Relaxed structures from a DFT study of a vacancy of C in SiC (P63mc)

They can include metastable forms and reference structures, such as a clean host or a free molecule. Learned potentials proposed many of the starting structures, and made any amorphous part.

A periodic cell (C199Si200), relaxed in HSE06:
399
Lattice="15.3638 0 0 -7.6819 13.3055 0 0 0 20.1123" pbc="T T T"
Si 6.128 0 0.002
Si 1.516 2.637 0.026
Si 13.833 2.631 0.004
Si 4.606 2.66 0.005
Si 7.68 2.662 -0.002
Si -0.004 5.311 0.003
Si 3.064 5.307 0.002
Si 6.145 5.321 -0.002
Si 9.219 5.323 0
Si 12.293 5.315 0.002
Si -1.542 7.98 0
Si 1.528 7.975 -0.002
Si 10.748 7.989 0.002
Si -3.085 10.647 0.003
Si -0.012 10.641 -0.002
Si 9.195 10.665 0.004
Si -4.641 13.3 0.026
Si 7.481 13.19 0.056
C 12.245 0.001 1.847
C 6.123 10.604 1.847
C 3.117 0.034 1.904
C 6.154 0.008 1.889
C 9.211 -0.001 1.88
C -1.455 2.556 1.895
C 1.588 2.683 1.904
C 4.643 2.681 1.89
C 7.7 2.667 1.885
C 10.775 2.658 1.882
C -3.053 5.302 1.888
C 0.009 5.311 1.889
C 3.083 5.327 1.889
C 6.16 5.335 1.885
C 9.23 5.329 1.886
C -4.617 8.011 1.888
C -1.538 7.983 1.886
C 1.532 7.978 1.885
C 4.605 7.978 1.88
C 7.689 8.003 1.882
C -0.008 10.644 1.885
C 3.06 10.637 1.875
C -3.078 10.658 1.89
C -6.196 10.768 1.895
Si 6.151 12.422 2.277
Si 3.122 1.803 2.526
Si 6.167 1.782 2.518
Si 9.233 1.774 2.511
Si 12.314 1.756 2.504
Si -1.501 4.389 2.519
Si 1.553 4.445 2.527
Si 7.694 4.443 2.513
Si 10.765 4.432 2.512
Si 4.627 4.45 2.517
Si -3.07 7.098 2.516
Si -0.003 7.09 2.516
Si 3.073 7.097 2.514
Si 6.152 7.11 2.511
Si 9.22 7.108 2.512
Si -4.631 9.812 2.519
Si -1.543 9.758 2.516
Si 1.528 9.753 2.511
Si 4.595 9.752 2.503
Si 7.678 9.787 2.504
Si -3.056 12.429 2.527
Si 0.001 12.419 2.514
Si 3.061 12.409 2.503
Si 0.171 1.689 2.606
Si -6.134 12.61 2.606
C 6.207 12.454 4.28
C 3.094 1.787 4.419
C 6.161 1.781 4.41
C 9.231 1.777 4.403
C 12.308 1.781 4.394
C -1.524 4.433 4.407
C 1.552 4.447 4.417
C 4.622 4.446 4.41
C 7.692 4.441 4.405
C 10.763 4.438 4.403
C -3.068 7.099 4.406
C 0.004 7.098 4.407
C 3.081 7.106 4.406
C 6.154 7.107 4.403
C 9.224 7.103 4.404
C -4.605 9.77 4.407
C -1.533 9.761 4.407
C 1.541 9.76 4.403
C 4.619 9.77 4.392
C 7.696 9.769 4.394
C -3.055 12.427 4.417
C 0.012 12.421 4.406
C 3.089 12.421 4.392
C 0.032 1.799 4.466
C -6.108 12.435 4.466
Si 0.023 0.013 5.034
Si 6.162 0.007 5.033
Si 9.234 0.003 5.022
Si 12.326 0.003 4.976
Si -1.523 2.667 5.036
Si 4.629 2.673 5.036
Si 7.696 2.667 5.027
Si 10.768 2.663 5.021
Si -3.064 5.323 5.023
Si 0.01 5.325 5.032
Si 3.087 5.334 5.033
Si 6.157 5.332 5.027
Si 9.228 5.328 5.025
Si -4.604 7.991 5.023
Si -1.532 7.986 5.028
Si 1.541 7.987 5.027
Si 4.619 7.996 5.022
Si 7.69 7.995 5.021
Si 0.006 10.647 5.027
Si 3.081 10.649 5.019
Si -6.134 10.653 5.036
Si -3.066 10.652 5.032
Si 6.166 10.674 4.976
Si 3.104 0.016 5.056
Si 1.565 2.681 5.056
C 0.005 0.003 6.919
C 3.089 0.011 6.933
C 6.156 0.006 6.918
C 9.229 0.002 6.908
C 12.311 -0.001 6.88
C -1.53 2.665 6.92
C 1.553 2.671 6.933
C 4.623 2.669 6.921
C 7.693 2.666 6.913
C 10.765 2.664 6.908
C -3.065 5.325 6.911
C 0.007 5.325 6.917
C 3.083 5.329 6.918
C 6.155 5.33 6.913
C 9.226 5.327 6.911
C -4.603 7.989 6.911
C -1.532 7.986 6.914
C 1.541 7.987 6.913
C 4.616 7.992 6.908
C 7.689 7.992 6.908
C -6.139 10.648 6.92
C -3.067 10.649 6.917
C 0.005 10.647 6.913
C 3.079 10.648 6.905
C 6.154 10.663 6.88
Si 1.545 0.892 7.549
Si 7.693 0.891 7.542
Si 10.77 0.886 7.525
Si 13.834 0.889 7.539
Si 0.007 3.552 7.548
Si 6.157 3.555 7.545
Si 9.228 3.552 7.54
Si 12.298 3.552 7.543
Si -1.531 6.212 7.543
Si 1.543 6.213 7.544
Si 4.618 6.217 7.542
Si 7.69 6.217 7.54
Si 10.762 6.214 7.539
Si -3.068 8.874 7.543
Si 0.005 8.873 7.542
Si 3.078 8.875 7.537
Si 6.152 8.884 7.525
Si 9.224 8.875 7.543
Si -4.602 11.537 7.548
Si -1.53 11.536 7.544
Si 1.543 11.534 7.537
Si 4.618 11.537 7.524
Si 7.686 11.536 7.539
Si 4.623 0.896 7.554
Si 3.087 3.556 7.554
C 1.539 0.889 9.439
C 4.615 0.892 9.443
C 7.687 0.89 9.434
C 10.762 0.887 9.422
C 13.829 0.888 9.432
C 0.004 3.55 9.439
C 3.08 3.552 9.443
C 6.151 3.552 9.437
C 9.223 3.55 9.432
C 12.294 3.551 9.434
C -1.533 6.211 9.436
C 1.54 6.211 9.436
C 4.613 6.213 9.434
C 7.686 6.213 9.432
C 10.759 6.212 9.432
C -3.07 8.873 9.436
C 0.002 8.872 9.434
C 3.075 8.872 9.429
C 6.148 8.877 9.422
C 9.222 8.872 9.434
C -4.606 11.534 9.439
C -1.534 11.534 9.436
C 1.539 11.533 9.429
C 4.613 11.534 9.421
C 7.684 11.533 9.432
Si 9.223 0.001 10.05
Si 12.294 0 10.05
Si 4.612 7.987 10.05
Si 3.076 10.646 10.048
Si 6.147 10.647 10.05
Si 0.001 0.001 10.055
Si 3.076 0.003 10.06
Si 6.15 0.002 10.059
Si -1.534 2.662 10.055
Si 1.54 2.663 10.06
Si 4.615 2.665 10.063
Si 7.687 2.663 10.056
Si 10.758 2.661 10.05
Si -3.07 5.324 10.055
Si 0.003 5.324 10.058
Si 3.077 5.325 10.059
Si 6.149 5.326 10.056
Si 9.222 5.325 10.053
Si -4.607 7.985 10.055
Si -1.534 7.985 10.056
Si 1.539 7.985 10.054
Si 7.683 7.987 10.05
Si -6.144 10.646 10.055
Si -3.07 10.647 10.058
Si 0.002 10.646 10.054
C 3.071 0.001 11.946
C 6.143 0 11.946
C 9.217 0 11.937
C 15.362 -0.001 11.941
C -1.537 2.66 11.942
C 1.536 2.66 11.946
C 4.608 2.661 11.948
C 7.681 2.661 11.942
C 10.753 2.66 11.937
C -3.074 5.322 11.941
C 0 5.321 11.945
C 3.071 5.321 11.946
C 6.145 5.322 11.942
C 9.218 5.322 11.939
C -4.61 7.983 11.941
C -1.538 7.983 11.943
C 1.535 7.982 11.94
C 4.608 7.982 11.937
C 7.68 7.984 11.937
C -6.147 10.645 11.942
C -3.074 10.646 11.945
C -0.002 10.644 11.941
C 3.07 10.643 11.934
C 6.142 10.643 11.936
C 4.606 13.304 11.936
Si -0.002 1.773 12.572
Si 3.071 1.773 12.578
Si 6.144 1.774 12.574
Si 9.217 1.773 12.568
Si 12.289 1.773 12.566
Si -1.538 4.434 12.57
Si 1.535 4.432 12.577
Si 4.608 4.435 12.574
Si 7.681 4.435 12.57
Si 10.753 4.434 12.568
Si -3.075 7.095 12.572
Si -0.002 7.095 12.572
Si 3.07 7.095 12.569
Si 6.144 7.096 12.568
Si 9.216 7.096 12.568
Si -4.611 9.757 12.57
Si -1.539 9.757 12.572
Si 1.534 9.756 12.567
Si 4.605 9.756 12.564
Si 7.679 9.757 12.567
Si -6.148 12.418 12.572
Si -3.077 12.419 12.577
Si -0.003 12.418 12.569
Si 3.069 12.416 12.564
Si 6.142 12.417 12.566
C -0.006 1.769 14.464
C 3.066 1.771 14.472
C 6.14 1.772 14.466
C 9.213 1.772 14.46
C 12.285 1.771 14.458
C -1.542 4.433 14.462
C 1.53 4.425 14.472
C 4.605 4.432 14.466
C 7.678 4.434 14.462
C 10.75 4.433 14.46
C -3.078 7.093 14.464
C -0.006 7.091 14.464
C 3.065 7.09 14.461
C 6.141 7.094 14.46
C 9.214 7.094 14.46
C -4.614 9.754 14.462
C -1.544 9.755 14.464
C 1.527 9.753 14.459
C 4.599 9.751 14.454
C 7.676 9.754 14.458
C -6.153 12.416 14.464
C -3.085 12.419 14.472
C -0.01 12.416 14.461
C 3.062 12.413 14.454
C 6.136 12.414 14.457
Si 3.057 0 15.099
Si 1.528 2.649 15.099
Si 4.603 2.658 15.089
Si 7.677 2.659 15.083
Si 10.75 2.659 15.08
Si 13.821 2.659 15.08
Si -0.006 5.316 15.087
Si 3.066 5.315 15.087
Si 6.141 5.32 15.083
Si 9.215 5.321 15.083
Si 12.286 5.319 15.085
Si -1.543 7.98 15.085
Si 1.529 7.978 15.082
Si 4.601 7.977 15.078
Si 7.678 7.981 15.08
Si 10.749 7.981 15.085
Si -3.081 10.643 15.087
Si -0.008 10.641 15.082
Si 3.063 10.639 15.077
Si 6.134 10.638 15.073
Si 9.213 10.641 15.08
Si -1.546 13.304 15.087
Si 1.526 13.302 15.078
Si 4.597 13.3 15.073
Si 7.672 13.3 15.082
C 3.045 0 16.996
C 1.522 2.638 16.996
C 4.6 2.656 16.976
C 7.676 2.659 16.97
C 10.748 2.66 16.967
C 13.819 2.657 16.964
C -0.008 5.313 16.974
C 3.063 5.309 16.973
C 6.14 5.318 16.97
C 9.214 5.32 16.97
C 12.285 5.317 16.973
C -1.545 7.979 16.972
C 1.526 7.975 16.969
C 4.596 7.971 16.962
C 7.677 7.979 16.967
C 10.747 7.981 16.973
C -3.085 10.643 16.974
C -0.013 10.64 16.969
C 3.057 10.636 16.962
C 6.126 10.63 16.955
C 9.21 10.64 16.964
C -1.553 13.304 16.973
C 1.519 13.301 16.962
C 4.587 13.297 16.955
C 7.658 13.292 16.968
Si 1.49 0.861 17.648
Si 4.591 0.884 17.609
Si 7.667 0.885 17.597
Si 10.734 0.884 17.585
Si 13.801 0.88 17.578
Si -0.01 3.539 17.607
Si 3.06 3.534 17.609
Si 6.139 3.545 17.6
Si 9.213 3.547 17.597
Si 12.288 3.541 17.602
Si -1.542 6.204 17.601
Si 1.528 6.201 17.6
Si 4.6 6.198 17.597
Si 7.678 6.206 17.598
Si 10.75 6.207 17.602
Si -3.081 8.868 17.601
Si -0.009 8.866 17.598
Si 3.062 8.862 17.593
Si 6.133 8.855 17.585
Si 9.21 8.872 17.602
Si -4.623 11.528 17.607
Si -1.548 11.529 17.6
Si 1.523 11.527 17.593
Si 4.593 11.522 17.584
Si 7.662 11.513 17.578
C 4.58 0.885 19.5
C 7.661 0.887 19.489
C 10.716 0.888 19.471
C 13.761 0.883 19.451
C -0.007 3.535 19.499
C 3.056 3.525 19.5
C 6.142 3.547 19.491
C 9.216 3.549 19.49
C 12.295 3.538 19.5
C -1.538 6.204 19.494
C 1.53 6.199 19.492
C 4.598 6.192 19.489
C 7.682 6.208 19.49
C 10.755 6.21 19.496
C 6.127 8.837 19.471
C -3.078 8.872 19.494
C -0.008 8.866 19.49
C 3.062 8.86 19.485
C 9.212 8.88 19.5
C -4.625 11.533 19.499
C -1.549 11.532 19.492
C 1.522 11.528 19.485
C 4.589 11.52 19.475
C 7.645 11.477 19.451
C 1.437 0.83 19.593
Si 12.238 -0.001 20.079
Si 10.751 2.658 20.108
Si 4.595 7.965 20.106
Si 7.677 7.983 20.108
Si 3.056 10.635 20.102
Si 6.118 10.6 20.079
Si 1.513 13.303 20.106

A periodic cell (C199Si200, charge +2), relaxed in DD-r2SCAN (15.1% exact exchange):
399
Lattice="15.3472 0 0 -7.6736 13.291 0 0 0 20.0951" pbc="T T T"
C -0.002 0.001 1.885
C 3.069 0 1.885
C 6.14 0.001 1.885
C 9.208 0.001 1.884
C 12.277 0 1.884
C -1.536 2.659 1.883
C 1.533 2.66 1.885
C 4.605 2.66 1.885
C 7.673 2.659 1.883
C 10.742 2.659 1.883
C -3.07 5.317 1.883
C -0.001 5.317 1.884
C 3.069 5.317 1.884
C 6.138 5.317 1.884
C 9.208 5.317 1.883
C -4.605 7.974 1.883
C -1.535 7.975 1.884
C 1.534 7.975 1.884
C 4.603 7.975 1.884
C 7.673 7.975 1.884
C -6.14 10.632 1.885
C -3.07 10.632 1.885
C 0 10.633 1.884
C 3.069 10.633 1.884
C 6.138 10.633 1.884
Si -0.005 1.775 2.504
Si 3.069 1.781 2.481
Si 6.143 1.775 2.504
Si 9.209 1.773 2.508
Si 12.276 1.773 2.508
Si -1.536 4.432 2.508
Si 1.534 4.436 2.507
Si 4.604 4.436 2.507
Si 7.674 4.432 2.508
Si 10.742 4.431 2.509
Si -3.069 7.087 2.508
Si 0 7.09 2.508
Si 3.069 7.091 2.509
Si 6.137 7.09 2.508
Si 9.207 7.087 2.508
Si -4.605 9.742 2.504
Si -1.531 9.744 2.507
Si 1.536 9.746 2.509
Si 4.602 9.746 2.509
Si 7.669 9.744 2.507
Si -6.147 12.401 2.481
Si -3.063 12.401 2.481
Si 0.004 12.403 2.507
Si 3.069 12.404 2.508
Si 6.133 12.403 2.507
C -0.002 1.773 4.4
C 3.069 1.779 4.411
C 6.139 1.773 4.4
C 9.208 1.772 4.402
C 12.277 1.772 4.402
C -1.535 4.431 4.402
C 1.535 4.429 4.402
C 4.602 4.429 4.402
C 7.673 4.431 4.402
C 10.742 4.431 4.402
C -3.07 7.089 4.402
C 0 7.089 4.402
C 3.069 7.088 4.402
C 6.138 7.089 4.402
C 9.207 7.089 4.402
C -4.605 9.746 4.4
C -1.536 9.749 4.402
C 1.534 9.748 4.402
C 4.604 9.748 4.402
C 7.674 9.749 4.402
C -6.145 12.402 4.411
C -3.065 12.402 4.411
C -0.002 12.405 4.402
C 3.069 12.405 4.402
C 6.14 12.405 4.402
Si 3.069 0.001 4.826
Si 6.152 0.009 5.011
Si 9.211 0.002 5.019
Si 12.274 0.002 5.019
Si 15.333 0.009 5.011
Si 1.52 2.666 5.011
Si 4.618 2.666 5.011
Si 7.68 2.663 5.018
Si 10.742 2.66 5.021
Si 13.805 2.663 5.018
Si -0.003 5.319 5.019
Si 3.069 5.32 5.021
Si 6.141 5.319 5.018
Si 9.209 5.316 5.021
Si 12.276 5.316 5.021
Si -1.535 7.972 5.019
Si 1.535 7.975 5.022
Si 4.603 7.975 5.022
Si 7.673 7.972 5.019
Si 10.742 7.967 5.018
Si -3.071 10.617 5.011
Si 0.002 10.632 5.021
Si 3.069 10.633 5.022
Si 6.136 10.632 5.021
Si 9.208 10.617 5.011
C -1.534 2.658 6.906
C 1.549 2.652 6.899
C 4.589 2.651 6.899
C 7.672 2.658 6.906
C 10.742 2.658 6.907
C -3.07 5.317 6.906
C 0.003 5.316 6.905
C 3.069 5.316 6.907
C 6.134 5.316 6.905
C 9.208 5.317 6.906
C -4.605 7.976 6.906
C -1.534 7.979 6.905
C 1.534 7.975 6.907
C 4.603 7.975 6.907
C 7.672 7.979 6.905
C -6.14 10.649 6.899
C -3.069 10.649 6.899
C -0.002 10.634 6.907
C 3.069 10.633 6.907
C 6.139 10.634 6.907
C -7.661 13.283 6.899
C -1.549 13.283 6.899
C 1.531 13.289 6.905
C 4.606 13.289 6.905
Si 7.687 0.896 7.544
Si 10.743 0.89 7.54
Si 13.798 0.896 7.544
Si 9.212 3.547 7.539
Si 12.273 3.547 7.539
Si -0.016 3.552 7.544
Si 3.069 3.559 7.546
Si 6.154 3.552 7.544
Si -1.538 6.201 7.54
Si 1.535 6.207 7.539
Si 4.603 6.207 7.539
Si 7.676 6.201 7.54
Si 10.742 6.198 7.539
Si -3.071 8.844 7.544
Si 9.209 8.844 7.544
Si 0.003 8.86 7.539
Si 3.069 8.861 7.538
Si 6.135 8.86 7.539
Si -1.523 11.512 7.546
Si 1.537 11.517 7.539
Si 4.601 11.517 7.539
Si 7.661 11.512 7.546
Si 1.442 0.94 7.579
Si 4.696 0.94 7.579
Si -4.605 11.413 7.579
C 1.539 0.884 9.423
C 4.599 0.884 9.423
C 7.672 0.886 9.426
C 10.743 0.887 9.426
C 13.813 0.886 9.426
C 0.001 3.544 9.426
C 3.069 3.547 9.426
C 6.137 3.544 9.426
C 9.207 3.544 9.426
C 12.278 3.544 9.426
C -1.536 6.203 9.426
C 1.534 6.203 9.426
C 4.604 6.203 9.426
C 7.673 6.203 9.426
C 10.743 6.204 9.426
C -3.07 8.862 9.426
C 0 8.861 9.426
C 3.069 8.861 9.426
C 6.138 8.861 9.426
C 9.208 8.863 9.426
C -4.605 11.525 9.423
C -1.533 11.518 9.426
C 1.535 11.519 9.426
C 4.603 11.519 9.426
C 7.671 11.518 9.426
Si 3.069 0 10.06
Si 1.536 2.675 10.058
Si 4.602 2.675 10.058
Si 7.676 2.66 10.055
Si 10.743 2.659 10.052
Si 13.809 2.66 10.055
Si -3.07 5.317 10.052
Si 0 5.321 10.052
Si 3.069 5.326 10.053
Si 6.138 5.321 10.052
Si 9.208 5.317 10.052
Si -1.531 7.973 10.052
Si 1.536 7.976 10.051
Si 4.602 7.976 10.051
Si 7.669 7.973 10.052
Si 10.743 7.971 10.055
Si -3.054 10.626 10.058
Si 0.007 10.629 10.053
Si 3.069 10.631 10.052
Si 6.13 10.629 10.053
Si 9.192 10.626 10.058
Si -1.521 13.281 10.058
Si 1.538 13.289 10.052
Si 4.6 13.289 10.052
Si 7.659 13.281 10.058
C 0.001 0.001 11.93
C 3.069 0 11.927
C 6.137 0.001 11.93
C 9.208 0.001 11.931
C 12.277 0.001 11.931
C -1.535 2.659 11.932
C 1.534 2.657 11.93
C 4.603 2.657 11.93
C 7.673 2.659 11.932
C 10.742 2.659 11.932
C -3.07 5.317 11.932
C -0.001 5.316 11.931
C 3.069 5.317 11.932
C 6.139 5.316 11.931
C 9.208 5.317 11.932
C -4.605 7.975 11.932
C -1.536 7.975 11.931
C 1.534 7.975 11.932
C 4.604 7.975 11.932
C 7.674 7.975 11.931
C -6.138 10.634 11.93
C -3.071 10.634 11.93
C -0.001 10.633 11.932
C 3.069 10.633 11.932
C 6.138 10.633 11.932
Si -0.003 1.774 12.564
Si 3.069 1.775 12.565
Si 6.141 1.774 12.564
Si 9.209 1.773 12.564
Si 12.276 1.773 12.564
Si -1.536 4.432 12.564
Si 1.534 4.434 12.564
Si 4.604 4.434 12.564
Si 7.674 4.432 12.564
Si 10.742 4.431 12.563
Si -3.069 7.088 12.564
Si 0 7.089 12.563
Si 3.069 7.09 12.564
Si 6.138 7.089 12.563
Si 9.207 7.088 12.564
Si -4.605 9.744 12.564
Si -1.533 9.745 12.564
Si 1.536 9.746 12.564
Si 4.602 9.746 12.564
Si 7.67 9.745 12.564
Si -6.141 12.404 12.565
Si -3.068 12.404 12.565
Si 0.003 12.404 12.564
Si 3.069 12.405 12.563
Si 6.135 12.404 12.564
C 0 1.772 14.45
C 3.069 1.772 14.449
C 6.138 1.772 14.45
C 1.534 4.43 14.45
C 4.604 4.43 14.45
C -4.605 9.747 14.45
C -1.536 9.747 14.45
C 7.674 9.747 14.45
C -6.139 12.406 14.449
C -3.07 12.406 14.449
C -0.001 12.406 14.45
C 6.139 12.406 14.45
C 9.208 1.773 14.45
C 12.277 1.773 14.45
C -1.535 4.431 14.45
C 7.673 4.431 14.45
C 10.742 4.431 14.45
C -3.07 7.089 14.45
C -0.001 7.089 14.45
C 3.069 7.089 14.451
C 6.138 7.089 14.45
C 9.208 7.089 14.45
C 1.534 9.747 14.451
C 4.604 9.747 14.451
C 3.069 12.405 14.45
Si -0.001 0.001 15.072
Si 3.069 0 15.072
Si 6.139 0.001 15.072
Si 9.208 0.001 15.072
Si 12.277 0.001 15.072
Si -1.536 2.659 15.072
Si 1.533 2.659 15.072
Si 4.604 2.659 15.072
Si 7.674 2.659 15.072
Si 10.742 2.659 15.072
Si -3.07 5.317 15.072
Si -0.001 5.317 15.072
Si 3.069 5.317 15.072
Si 6.139 5.317 15.072
Si 9.208 5.317 15.072
Si -4.605 7.974 15.072
Si -1.535 7.974 15.072
Si 1.534 7.975 15.072
Si 4.604 7.975 15.072
Si 7.673 7.974 15.072
Si -6.14 10.632 15.072
Si -3.07 10.632 15.072
Si 0 10.633 15.072
Si 3.069 10.633 15.072
Si 6.138 10.633 15.072
C -0.001 0 16.955
C 3.069 0 16.955
C 6.138 0 16.955
C 9.208 0 16.955
C 12.277 0 16.955
C -1.535 2.659 16.955
C 1.534 2.659 16.955
C 4.603 2.659 16.955
C 7.673 2.659 16.955
C 10.742 2.659 16.955
C -3.07 5.317 16.955
C 0 5.317 16.955
C 3.069 5.317 16.955
C 6.138 5.317 16.955
C 9.208 5.317 16.955
C -4.605 7.975 16.955
C -1.535 7.975 16.955
C 1.534 7.975 16.955
C 4.604 7.975 16.955
C 7.673 7.975 16.955
C -6.14 10.633 16.955
C -3.07 10.633 16.955
C -0.001 10.633 16.955
C 3.069 10.633 16.955
C 6.138 10.633 16.955
Si 1.533 0.887 17.58
Si 4.604 0.887 17.58
Si 7.674 0.887 17.582
Si 10.742 0.887 17.582
Si 13.811 0.887 17.582
Si -0.001 3.545 17.582
Si 3.069 3.546 17.581
Si 6.139 3.545 17.582
Si 9.208 3.545 17.582
Si 12.277 3.545 17.582
Si -1.535 6.203 17.582
Si 1.534 6.203 17.582
Si 4.604 6.203 17.582
Si 7.673 6.203 17.582
Si 10.742 6.202 17.582
Si -3.07 8.86 17.582
Si 0 8.861 17.582
Si 3.069 8.861 17.583
Si 6.138 8.861 17.582
Si 9.207 8.86 17.582
Si -4.605 11.518 17.58
Si -1.534 11.519 17.581
Si 1.535 11.519 17.582
Si 4.603 11.519 17.582
Si 7.672 11.519 17.581
C 1.534 0.887 19.474
C 4.604 0.887 19.474
C 7.673 0.887 19.474
C 10.742 0.886 19.474
C 13.812 0.887 19.474
C -0.001 3.545 19.474
C 3.069 3.545 19.474
C 6.138 3.545 19.474
C 9.208 3.545 19.474
C 12.277 3.545 19.474
C -1.535 6.203 19.474
C 1.534 6.203 19.474
C 4.604 6.203 19.474
C 7.673 6.203 19.474
C 10.742 6.203 19.474
C -3.07 8.861 19.474
C -0.001 8.861 19.474
C 3.069 8.861 19.474
C 6.138 8.861 19.474
C 9.208 8.861 19.474
C -4.605 11.519 19.474
C -1.535 11.519 19.474
C 1.534 11.519 19.474
C 4.604 11.519 19.474
C 7.673 11.519 19.474
Si 3.069 0 20.079
Si 6.141 0 20.086
Si 9.209 0 20.091
Si 12.276 0 20.091
Si 15.344 0 20.086
Si -1.537 2.659 20.09
Si 1.533 2.661 20.086
Si 4.604 2.661 20.086
Si 7.674 2.659 20.09
Si 10.742 2.659 20.091
Si -3.07 5.317 20.091
Si -0.001 5.318 20.091
Si 3.069 5.319 20.091
Si 6.138 5.318 20.091
Si 9.208 5.317 20.091
Si -4.605 7.974 20.09
Si -1.534 7.974 20.091
Si 1.535 7.975 20.092
Si 4.603 7.975 20.092
Si 7.672 7.974 20.091
Si -3.069 10.631 20.086
Si 0.001 10.632 20.091
Si 3.069 10.633 20.092
Si 6.137 10.632 20.091
Si 9.206 10.631 20.086
